Relaxed structures: P213 CoSi(110) on P21/c MoO2(100)

4 cells of CoSi(110) on 4 of MoO2(100), with [1-11] along [011]; the film is strained by +3.3% and −2.0% in the plane and −0.3% along its normal. The learned potential PET-MAD placed the film on the substrate, for up to three pairs of terminations. DFT then relaxed up to 6 Å on each side of the interface, with the rest of the substrate held and the rest of the film rigid, and the same atoms of each slab alone.

The interface (64 Co, 48 Mo, 96 O and 64 Si atoms), relaxed in r2SCAN+rVV10:
272
Lattice="4.8651 5.6361 0 -9.7303 11.2722 0 0 0 40.32" pbc="T T F"
O 1.11 2.232 7.003
O -3.539 5.053 7.004
O 1.326 5.053 7.004
O -3.755 7.868 7.003
O 1.11 7.868 7.003
O -8.404 10.69 7.004
O -3.539 10.69 7.004
O -3.755 13.504 7.003
Mo 0.163 0.651 7.748
Mo -2.59 3.469 7.747
Mo 2.275 3.469 7.747
Mo -4.702 6.287 7.748
Mo 0.163 6.287 7.748
Mo -7.455 9.105 7.747
Mo -2.59 9.105 7.747
Mo -4.702 11.923 7.748
O -1.341 1.947 8.214
O -1.091 4.765 8.211
O 3.774 4.765 8.211
O -6.206 7.583 8.214
O -1.341 7.583 8.214
O -5.956 10.401 8.211
O -1.091 10.401 8.211
O -6.206 13.219 8.214
O 1.359 3.888 9.36
O -3.79 6.705 9.364
O 1.075 6.705 9.364
O -3.507 9.524 9.36
O 1.359 9.524 9.36
O -8.655 12.341 9.364
O -3.79 12.341 9.364
O -3.507 15.16 9.36
Mo -0.074 5.14 9.919
Mo -2.357 7.958 9.923
Mo 2.508 7.958 9.923
Mo -4.939 10.776 9.919
Mo -0.074 10.776 9.919
Mo -7.222 13.594 9.923
Mo -2.357 13.594 9.923
Mo -4.939 16.412 9.919
O -0.971 3.472 10.678
O -1.459 6.293 10.679
O 3.407 6.293 10.679
O -5.836 9.108 10.678
O -0.971 9.108 10.678
O -6.324 11.929 10.679
O -1.459 11.929 10.679
O -5.836 14.745 10.678
O 1.475 2.28 11.71
O -3.906 5.097 11.711
O 0.959 5.097 11.711
O -3.39 7.916 11.71
O 1.475 7.916 11.71
O -8.771 10.733 11.711
O -3.906 10.733 11.711
O -3.39 13.552 11.71
Mo 0.038 3.414 12.504
Mo -2.471 6.232 12.504
Mo 2.395 6.232 12.504
Mo -4.827 9.05 12.504
Mo 0.038 9.05 12.504
Mo -7.336 11.868 12.504
Mo -2.471 11.868 12.504
Mo -4.827 14.686 12.504
O -1.065 1.85 13.069
O -1.367 4.668 13.069
O 3.498 4.668 13.069
O -5.931 7.486 13.069
O -1.065 7.486 13.069
O -6.232 10.304 13.069
O -1.367 10.304 13.069
O -5.931 13.122 13.069
O 1.065 3.855 14.141
O -3.498 6.673 14.141
O 1.367 6.673 14.141
O -3.8 9.491 14.141
O 1.065 9.491 14.141
O -8.363 12.309 14.141
O -3.498 12.309 14.141
O -3.8 15.127 14.141
Mo -0.038 2.291 14.706
Mo -2.395 5.109 14.706
Mo 2.471 5.109 14.706
Mo -4.903 7.927 14.706
Mo -0.038 7.927 14.706
Mo -7.26 10.745 14.706
Mo -2.395 10.745 14.706
Mo -4.903 13.563 14.706
O -1.462 3.439 15.504
O -0.958 6.247 15.498
O 3.91 6.252 15.469
O -6.331 9.065 15.466
O -1.477 9.051 15.481
O -5.837 11.893 15.479
O -0.973 11.872 15.488
O -6.309 14.717 15.475
O 1.027 2.28 16.506
O -3.421 5.056 16.542
O 1.475 5.089 16.525
O -3.931 7.816 16.522
O -8.279 10.703 16.482
O -3.424 10.662 16.51
O -3.879 13.484 16.488
O 0.967 7.901 16.553
Mo 0.085 0.634 17.266
Mo -2.463 3.419 17.317
Mo 2.448 3.452 17.275
Mo -4.894 6.163 17.296
Mo 0.055 6.252 17.297
Mo -7.354 9.019 17.258
Mo -2.505 8.977 17.25
Mo -4.818 11.835 17.29
O -1.31 1.882 17.832
O 3.817 4.738 17.846
O -6.001 10.324 17.837
O -1.079 4.7 17.913
O -1.392 7.443 17.9
O -6.253 7.469 17.869
O -1.115 10.217 17.9
O -6.144 13.184 17.884
O -3.637 9.369 18.822
O -3.604 15.03 18.82
O 1.359 3.857 18.867
O -3.743 12.204 18.886
O -8.505 12.283 18.886
O -3.857 6.548 18.957
O 1.146 6.651 18.976
O 1.33 9.429 18.993
Mo 0.047 5.101 19.438
Mo -2.579 7.86 19.417
Mo -4.9 10.645 19.446
Mo -7.229 13.603 19.444
Mo 2.496 7.885 19.495
Mo -0.079 10.649 19.488
Mo -2.427 13.606 19.507
Mo -4.854 16.446 19.486
O -0.798 3.37 20.09
O -6.027 9.161 20.131
O -1.53 11.835 20.232
O -6.082 12.097 20.243
O 3.751 6.51 20.275
O -1.198 9.04 20.386
O -6.213 15.169 20.367
O -1.179 6.471 20.51
Si -2.61 11.656 21.535
Si -0.093 3.119 21.593
Si -1.013 7.758 21.583
Si -8.433 10.081 21.604
Si 3.262 4.518 21.946
Co -2.657 9.379 21.934
Si -5.493 11.989 21.851
Co -0.159 0.744 21.964
Si -4.005 7.575 22.048
Si -2.874 3.405 22.05
Co -3.708 13.489 22.149
Co -1.322 5.093 22.227
Co -3.882 5.42 22.747
Co 2.176 6.852 22.745
Co -5.16 9.777 22.666
Co 1.212 4.333 22.88
Co -6.354 13.796 22.947
Co -6.064 7.182 23.036
Co 0.106 8.592 23.147
Co -7.344 11.378 23.051
Si -1.112 10.501 23.496
Si 1.267 1.998 23.553
Co -0.9 2.887 23.605
Si 0.107 6.271 23.575
Co -2.125 7.212 23.571
Si -7.194 9.087 23.569
Co -4.601 15.555 23.62
Co -3.282 11.334 23.659
Si 3.897 6.282 24.142
Si -3.426 9.142 24.127
Si -2.191 4.961 24.228
Si -4.58 13.321 24.218
Si 2.936 3.858 24.613
Si -4.325 6.696 24.56
Si 1.805 8.081 24.595
Si -5.535 10.915 24.554
Si 0.288 4.071 25.147
Co 1.767 5.759 25.138
Si -0.927 8.313 25.191
Co -5.521 8.623 25.157
Co 0.563 10.026 25.175
Si -8.239 11.1 25.181
Si -2.113 12.526 25.175
Co -6.755 12.779 25.212
Co 0.327 1.866 25.802
Co -0.884 6.11 25.811
Co -2.086 10.322 25.814
Co -3.312 14.546 25.819
Co -3.016 7.888 26.045
Co -1.786 3.65 26.067
Co 4.276 5.059 26.061
Co -4.218 12.093 26.085
Co 2.125 3.603 26.71
Si -2.964 5.584 26.7
Co -5.152 6.42 26.696
Si 3.115 6.983 26.689
Co 0.928 7.826 26.702
Si -4.174 9.802 26.685
Co -6.363 10.635 26.701
Si -5.402 14.024 26.699
Si 0.87 5.605 27.282
Si -6.428 8.424 27.282
Si -0.346 9.832 27.282
Si -7.644 12.651 27.282
Si -0.046 3.158 27.672
Si -1.262 7.385 27.672
Si -8.56 10.203 27.672
Si -2.478 11.612 27.672
Co -0.056 0.839 28.229
Co -1.272 5.066 28.229
Co -2.489 9.293 28.229
Co -3.705 13.52 28.229
Si -2.746 3.366 28.256
Si 3.335 4.775 28.256
Si -3.963 7.593 28.256
Si -5.179 11.82 28.256
Co -3.923 5.388 28.878
Co 2.158 6.798 28.878
Co -5.14 9.616 28.878
Co -6.356 13.843 28.878
Co 1.234 4.357 29.126
Co -6.064 7.175 29.126
Co 0.017 8.584 29.126
Co -7.28 11.402 29.126
Si 1.272 2.046 29.795
Co -0.886 2.894 29.765
Si 0.055 6.273 29.795
Co -2.103 7.121 29.765
Si -7.242 9.091 29.795
Si -1.161 10.5 29.795
Co -3.319 11.348 29.765
Co -4.535 15.575 29.765
Si -2.148 4.911 30.351
Si 3.933 6.32 30.351
Si -3.365 9.138 30.351
Si -4.581 13.366 30.351
Si 2.981 3.865 30.709
Si -4.316 6.683 30.709
Si 1.765 8.092 30.709
Si -5.533 10.911 30.709
Co 1.75 5.768 31.218
Co -5.548 8.586 31.218
Co 0.534 9.995 31.218
Co -6.764 12.813 31.218
Si 0.247 4.049 31.493
Si -0.969 8.276 31.493
Si -8.267 11.094 31.493
Si -2.185 12.503 31.493
Co 0.354 1.847 31.978
Co -0.862 6.074 31.978
Co -2.078 10.301 31.978
Co -3.294 14.528 31.978
Co -1.892 3.66 32.157
Co 4.19 5.069 32.157
Co -3.108 7.887 32.157
Co -4.324 12.114 32.157
Co 2.15 3.588 32.773
Si -2.977 5.621 32.778
Co -5.148 6.406 32.773
Si 3.104 7.03 32.778
Co 0.934 7.815 32.773
Si -4.194 9.848 32.778
Co -6.364 10.633 32.773
Si -5.41 14.075 32.778
Si 0.987 5.581 33.353
Si -6.311 8.399 33.353
Si -0.229 9.808 33.353
Si -7.527 12.626 33.353

The strained slab of P213 CoSi(110) alone (64 Co and 64 Si atoms), relaxed in r2SCAN+rVV10:
128
Lattice="4.8651 5.6361 0 -9.7303 11.2722 0 0 0 25.6" pbc="T T F"
Si -0.19 3.055 6.867
Si -1.406 7.282 6.867
Si -8.704 10.1 6.867
Si -2.622 11.509 6.867
Si -2.804 3.364 7.424
Si 3.278 4.773 7.424
Si -4.02 7.591 7.424
Si -5.236 11.818 7.424
Co -0.067 0.794 7.458
Co -1.283 5.021 7.458
Co -2.499 9.248 7.458
Co -3.716 13.475 7.458
Co -3.863 5.401 8.117
Co 2.218 6.811 8.117
Co -5.079 9.629 8.117
Co -6.295 13.856 8.117
Co 1.202 4.306 8.267
Co -6.096 7.124 8.267
Co -0.014 8.533 8.267
Co -7.312 11.351 8.267
Si 1.333 2.014 8.833
Si 0.117 6.241 8.833
Si -7.181 9.059 8.833
Si -1.1 10.468 8.833
Co -0.89 2.861 9.003
Co -2.106 7.088 9.003
Co -3.323 11.315 9.003
Co -4.539 15.542 9.003
Si -2.163 4.869 9.531
Si 3.918 6.278 9.531
Si -3.379 9.096 9.531
Si -4.596 13.323 9.531
Si 2.968 3.833 9.901
Si -4.33 6.651 9.902
Si 1.752 8.06 9.902
Si -5.546 10.878 9.901
Si 0.309 4.048 10.485
Co 1.775 5.738 10.487
Si -0.907 8.275 10.485
Co -5.523 8.556 10.487
Co 0.559 9.965 10.487
Si -8.205 11.093 10.485
Si -2.123 12.502 10.485
Co -6.739 12.783 10.487
Co 0.347 1.842 11.141
Co -0.869 6.069 11.141
Co -2.085 10.296 11.141
Co -3.302 14.523 11.141
Co -1.791 3.619 11.403
Co 4.291 5.028 11.403
Co -3.007 7.846 11.403
Co -4.223 12.073 11.403
Co 2.149 3.571 12.02
Si -2.958 5.546 12.02
Co -5.148 6.389 12.02
Si 3.124 6.955 12.02
Co 0.933 7.798 12.02
Si -4.174 9.773 12.02
Co -6.365 10.616 12.02
Si -5.39 14 12.02
Si 0.878 5.578 12.606
Si -6.42 8.396 12.606
Si -0.339 9.805 12.606
Si -7.636 12.623 12.606
Si -0.038 3.13 12.996
Si -1.254 7.357 12.996
Si -8.552 10.175 12.996
Si -2.47 11.584 12.996
Co -0.048 0.812 13.553
Si -2.739 3.339 13.58
Si 3.343 4.748 13.58
Co -1.264 5.039 13.553
Si -3.955 7.566 13.58
Co -2.481 9.266 13.553
Si -5.171 11.793 13.58
Co -3.697 13.493 13.553
Co -3.916 5.361 14.202
Co 2.166 6.77 14.202
Co -5.132 9.588 14.202
Co -6.348 13.815 14.202
Co 1.241 4.329 14.45
Co -6.056 7.148 14.45
Co 0.025 8.556 14.45
Co -7.273 11.374 14.45
Si 1.28 2.018 15.119
Co -0.878 2.867 15.09
Si 0.063 6.245 15.119
Co -2.095 7.094 15.09
Si -7.234 9.063 15.119
Si -1.153 10.472 15.119
Co -3.311 11.321 15.09
Co -4.527 15.548 15.09
Si -2.141 4.884 15.676
Si 3.941 6.293 15.676
Si -3.357 9.111 15.676
Si -4.573 13.338 15.676
Si 2.989 3.838 16.034
Si -4.308 6.656 16.034
Si 1.773 8.065 16.034
Si -5.525 10.883 16.034
Co 1.758 5.741 16.543
Co -5.54 8.559 16.543
Co 0.542 9.968 16.543
Co -6.756 12.786 16.543
Si 0.255 4.022 16.817
Si -0.961 8.249 16.817
Si -8.259 11.067 16.817
Si -2.177 12.476 16.817
Co 0.362 1.82 17.302
Co -0.854 6.047 17.302
Co -2.07 10.274 17.302
Co -3.287 14.501 17.302
Co -1.884 3.633 17.481
Co 4.198 5.042 17.481
Co -3.1 7.86 17.481
Co -4.316 12.087 17.481
Co 2.158 3.561 18.098
Si -2.969 5.594 18.102
Co -5.14 6.379 18.098
Si 3.112 7.003 18.102
Co 0.941 7.788 18.098
Si -4.186 9.821 18.102
Co -6.356 10.606 18.098
Si -5.402 14.048 18.102
Si 0.995 5.554 18.678
Si -6.303 8.372 18.678
Si -0.222 9.781 18.678
Si -7.519 12.599 18.678
